Relaxed structures: R-3m Bi3Se4(0001) on R3m InGaZnO4(11-20)

6 cells of Bi3Se4(0001) on 2 of InGaZnO4(11-20), with [2-1-10] along [1-10-1]; the film is strained by +2.2% and −1.1% in the plane and −0.7% along its normal. The learned potential PET-MAD placed the film on the substrate, for up to three pairs of terminations. DFT then relaxed up to 6 Å on each side of the interface, with the rest of the substrate held and the rest of the film rigid, and the same atoms of each slab alone.

The interface (18 Bi, 22 Ga, 22 In, 88 O, 24 Se and 22 Zn atoms), relaxed in r2SCAN+rVV10:
196
Lattice="1.911 8.5737 0 -11.4659 0 0 0 0 43.2" pbc="T T F"
O -7.577 4.18 7.137
O -1.844 4.18 7.137
O -5.42 2.14 7.247
O 0.313 2.14 7.247
O -7.63 7.833 7.167
O -1.897 7.833 7.167
O -9.683 5.733 7.28
O -3.95 5.733 7.28
In -9.531 3.436 7.394
In -3.798 3.436 7.394
Ga -7.837 6.018 7.408
Ga -2.104 6.018 7.408
Zn -11.1 0.28 7.506
Zn -5.367 0.28 7.506
O -8.553 2 8.807
O -2.82 2 8.807
In -6.665 3.05 8.808
In -0.932 3.05 8.808
O -4.706 8.067 8.775
O 1.027 8.067 8.775
Zn -6.638 8.566 8.789
Zn -0.905 8.566 8.789
Ga -4.809 6.088 8.889
Ga 0.924 6.088 8.889
O -6.696 6.097 8.952
O -0.963 6.097 8.952
O -4.853 4.138 9.121
O 0.88 4.138 9.121
O -5.755 1.94 10.537
O -0.022 1.94 10.537
O -7.678 4.095 10.531
O -1.945 4.095 10.531
O -9.55 6.177 10.546
O -3.817 6.177 10.546
O -7.597 8.072 10.501
O -1.864 8.072 10.501
In -9.554 2.963 10.564
In -3.821 2.963 10.564
Ga -7.65 6.053 10.568
Ga -1.917 6.053 10.568
Zn -9.534 8.552 10.557
Zn -3.801 8.552 10.557
Zn -8.599 0.006 12.194
Zn -2.867 0.006 12.194
O -8.599 1.974 12.194
O -2.867 1.974 12.194
In -6.688 3.033 12.194
In -0.956 3.033 12.194
O -10.51 4.107 12.194
O -4.777 4.107 12.194
O -6.688 6.074 12.194
Ga -4.777 6.055 12.194
O -0.956 6.074 12.194
Ga 0.956 6.055 12.194
O -4.777 8.024 12.194
O 0.956 8.024 12.194
Zn -5.733 0.006 13.848
Zn 0 0.006 13.848
O -5.733 1.974 13.848
O 0 1.974 13.848
In -9.555 3.033 13.848
In -3.822 3.033 13.848
O -7.644 4.107 13.848
O -1.911 4.107 13.848
O -9.555 6.074 13.848
Ga -7.644 6.055 13.848
O -3.822 6.074 13.848
Ga -1.911 6.055 13.848
O -7.644 8.024 13.848
O -1.911 8.024 13.848
Zn -8.599 0.006 15.504
Zn -2.867 0.006 15.504
O -8.599 1.974 15.504
O -2.867 1.974 15.504
In -6.688 3.033 15.504
In -0.956 3.033 15.504
O -10.51 4.107 15.504
O -4.777 4.107 15.504
O -6.688 6.074 15.504
Ga -4.777 6.055 15.504
O -0.956 6.074 15.504
Ga 0.956 6.055 15.504
O -4.777 8.024 15.504
O 0.956 8.024 15.504
Zn -5.733 0.006 17.158
Zn 0 0.006 17.158
O -5.733 1.974 17.158
O 0 1.974 17.158
In -9.555 3.033 17.158
In -3.822 3.033 17.158
O -7.644 4.107 17.158
O -1.911 4.107 17.158
O -9.555 6.074 17.158
Ga -7.644 6.055 17.158
O -3.822 6.074 17.158
Ga -1.911 6.055 17.158
O -7.644 8.024 17.158
O -1.911 8.024 17.158
Zn -8.599 0.006 18.813
Zn -2.867 0.006 18.813
O -8.599 1.974 18.813
O -2.867 1.974 18.813
In -6.688 3.033 18.813
In -0.956 3.033 18.813
O -10.51 4.107 18.813
O -4.777 4.107 18.813
O -6.688 6.074 18.813
Ga -4.777 6.055 18.813
O -0.956 6.074 18.813
Ga 0.956 6.055 18.813
O -4.777 8.024 18.813
O 0.956 8.024 18.813
In -9.554 2.968 20.445
In -3.82 2.971 20.441
Ga -7.653 6.049 20.432
Ga -1.917 6.051 20.443
Zn -9.536 8.562 20.449
Zn -3.802 8.561 20.449
O -5.756 1.947 20.478
O -0.019 1.945 20.458
O -7.675 4.092 20.473
O -1.937 4.096 20.477
O -9.551 6.157 20.457
O -3.819 6.165 20.461
O -7.605 8.059 20.505
O -1.875 8.062 20.492
O -4.831 4.128 21.919
O 0.884 4.127 21.919
O -6.678 6.074 22.035
Ga -4.793 6.08 22.12
O -0.963 6.107 22.062
Ga 0.922 6.079 22.11
Zn -8.55 0.008 22.199
Zn -2.83 0.012 22.19
O -8.566 1.998 22.206
O -2.847 2.005 22.193
In -6.668 3.047 22.185
In -0.94 3.017 22.179
O -4.715 8.063 22.218
O 1.007 8.053 22.2
Zn -11.145 0.181 23.535
Zn -5.437 0.296 23.528
In -9.568 3.384 23.63
In -3.775 3.411 23.63
Ga -7.805 5.997 23.568
Ga -2.078 6.035 23.625
O 0.26 2.048 23.706
O -9.649 5.781 23.706
O -3.928 5.751 23.732
O -5.459 2.167 23.812
O -7.6 4.15 23.825
O -1.811 4.178 23.84
O -7.576 7.818 23.828
O -1.922 7.891 23.791
Se -7.096 0.529 26.081
Se -2.947 2.031 26.177
Se -6.103 5.079 26.161
Se -9.396 7.84 26.253
Se -10.177 3.544 26.355
Se -1.927 6.307 26.368
Bi -5.418 2.458 27.365
Bi -9.502 1.066 27.55
Bi -1.291 3.924 27.59
Bi -8.462 5.423 27.626
Bi -4.453 6.819 27.588
Bi -0.238 8.237 27.682
Se -4.691 0.239 29.519
Se -0.482 1.522 29.531
Se -7.829 3.021 29.504
Se -3.702 4.375 29.497
Se 0.416 5.827 29.522
Se -6.85 7.303 29.539
Bi -7.077 0.601 31.122
Bi -2.936 2.03 31.122
Bi -10.262 3.459 31.122
Bi -6.121 4.888 31.122
Bi -1.981 6.317 31.122
Bi -9.306 7.746 31.122
Se -9.543 1.056 32.74
Se -5.403 2.485 32.74
Se -1.262 3.914 32.74
Se -8.588 5.343 32.74
Se -4.447 6.772 32.74
Se -0.307 8.201 32.74
Bi -4.689 0.067 34.712
Bi -0.548 1.496 34.712
Bi -7.873 2.925 34.712
Bi -3.733 4.354 34.712
Bi 0.407 5.783 34.712
Bi -6.918 7.212 34.712
Se -7.141 0.539 36.089
Se -3 1.968 36.089
Se -10.326 3.397 36.089
Se -6.185 4.826 36.089
Se -2.045 6.255 36.089
Se -9.37 7.684 36.089

The strained slab of R-3m Bi3Se4(0001) alone (18 Bi and 24 Se atoms), relaxed in r2SCAN+rVV10:
42
Lattice="1.911 8.5737 0 -11.4659 0 0 0 0 23.04" pbc="T T F"
Se -7.097 0.619 6.594
Se -2.957 2.049 6.594
Se -10.283 3.477 6.593
Se -6.142 4.906 6.595
Se -2.001 6.335 6.594
Se -9.327 7.764 6.594
Bi -9.498 1.118 7.96
Bi -5.357 2.547 7.96
Bi -1.217 3.976 7.96
Bi -8.543 5.404 7.96
Bi -4.401 6.834 7.96
Bi -0.262 8.262 7.96
Se -4.697 0.093 9.908
Se -0.556 1.523 9.908
Se -7.882 2.951 9.908
Se -3.741 4.38 9.908
Se 0.399 5.81 9.908
Se -6.926 7.238 9.907
Bi -7.119 0.573 11.517
Bi -2.979 2.002 11.517
Bi -10.304 3.431 11.517
Bi -6.164 4.86 11.517
Bi -2.023 6.289 11.517
Bi -9.349 7.718 11.517
Se -9.586 1.029 13.135
Se -5.445 2.458 13.135
Se -1.305 3.887 13.135
Se -8.63 5.316 13.135
Se -4.49 6.745 13.135
Se -0.349 8.174 13.135
Bi -4.731 0.04 15.107
Bi -0.59 1.469 15.107
Bi -7.916 2.898 15.107
Bi -3.775 4.327 15.107
Bi 0.365 5.755 15.107
Bi -6.96 7.184 15.107
Se -7.183 0.512 16.484
Se -3.043 1.941 16.484
Se -10.368 3.37 16.484
Se -6.228 4.799 16.484
Se -2.087 6.228 16.484
Se -9.412 7.657 16.484
